Relaxed surfaces of HfGeSi (Cmcm)

Miller indices refer to the conventional cell with roughly a = 3.8 Å, b = 14.7 Å, c = 3.7 Å. A slab's termination, or an adsorbate's site, needn't be the most stable one. Unless it was free, the lattice is the bulk crystal's, which may come from another functional.

A (021) slab (6 Ge, 6 Hf and 6 Si atoms), relaxed in r2SCAN:
18
Lattice="3.7316 0 0 1.8658 8.2545 0 0 0 23.9603" pbc="T T F"
Si 3.732 5.758 7.563
Ge 3.731 1.985 7.666
Hf 1.867 7.504 8.587
Hf 1.866 4.075 8.833
Ge 1.866 1.288 9.312
Si 3.732 5.977 9.875
Si 3.732 3.786 10.793
Ge 3.732 0.381 11.158
Hf 1.866 5.87 11.833
Hf 1.866 2.332 12.127
Ge 3.731 7.821 12.803
Si 3.731 4.415 13.167
Si 3.731 2.224 14.086
Ge 1.866 6.913 14.649
Hf 1.866 4.126 15.128
Hf 1.865 0.697 15.373
Ge 3.732 6.217 16.295
Si 3.731 2.444 16.397

A (021) slab with H added as an adsorbate (12 Ge, 1 H, 12 Hf and 12 Si atoms), relaxed in r2SCAN with the first 18 atoms held:
37
Lattice="7.4632 0 0 1.8658 8.2545 0 0 0 23.9603" pbc="T T F"
Si 3.732 5.758 6.313
Si 7.464 5.758 6.313
Ge 3.731 1.985 6.416
Ge 7.463 1.985 6.416
Hf 1.867 7.504 7.337
Hf 5.598 7.504 7.337
Hf 1.866 4.075 7.583
Hf 5.598 4.075 7.583
Ge 1.866 1.288 8.062
Ge 5.597 1.288 8.062
Si 3.732 5.977 8.625
Si 7.464 5.977 8.625
Si 3.732 3.786 9.543
Si 7.463 3.786 9.543
Ge 3.732 0.381 9.908
Ge 7.464 0.381 9.908
Hf 1.866 5.87 10.583
Hf 5.597 5.87 10.583
Hf 1.869 2.335 10.887
Hf 5.593 2.34 10.885
Ge 3.733 7.829 11.537
Ge 7.461 7.835 11.532
Si 3.729 4.387 11.914
Si 7.462 4.379 11.907
Si 3.731 2.214 12.844
Si 7.461 2.195 12.837
Ge 1.832 6.918 13.348
Ge 5.622 6.918 13.353
Hf 1.84 4.114 13.897
Hf 5.614 4.111 13.896
Hf 1.864 0.69 14.092
Hf 5.6 0.689 14.109
Ge 3.731 6.06 14.854
Ge 7.468 6.211 15.032
Si 3.724 2.416 15.159
Si 7.468 2.436 15.152
H 3.725 7.388 15.78

A (021) slab with H added as an adsorbate (12 Ge, 1 H, 12 Hf and 12 Si atoms), relaxed in r2SCAN with the first 18 atoms held:
37
Lattice="7.4632 0 0 1.8658 8.2545 0 0 0 23.9603" pbc="T T F"
Si 3.732 5.758 6.313
Si 7.464 5.758 6.313
Ge 3.731 1.985 6.416
Ge 7.463 1.985 6.416
Hf 1.867 7.504 7.337
Hf 5.598 7.504 7.337
Hf 1.866 4.075 7.583
Hf 5.598 4.075 7.583
Ge 1.866 1.288 8.062
Ge 5.597 1.288 8.062
Si 3.732 5.977 8.625
Si 7.464 5.977 8.625
Si 3.732 3.786 9.543
Si 7.463 3.786 9.543
Ge 3.732 0.381 9.908
Ge 7.464 0.381 9.908
Hf 1.866 5.87 10.583
Hf 5.597 5.87 10.583
Hf 1.86 2.345 10.882
Hf 5.601 2.346 10.881
Ge 3.725 7.826 11.554
Ge 7.468 7.828 11.555
Si 3.729 4.413 11.934
Si 7.461 4.412 11.903
Si 7.46 2.222 12.841
Si 3.732 2.223 12.851
Ge 1.865 6.92 13.406
Ge 5.592 6.916 13.367
Hf 1.812 4.147 13.894
Hf 5.64 4.146 13.895
Hf 1.871 0.701 14.078
Hf 5.594 0.702 14.089
Ge 3.751 6.251 15.049
Ge 7.452 6.254 15.04
Si 7.462 2.43 15.157
Si 3.727 2.7 15.185
H 3.722 1.087 15.382
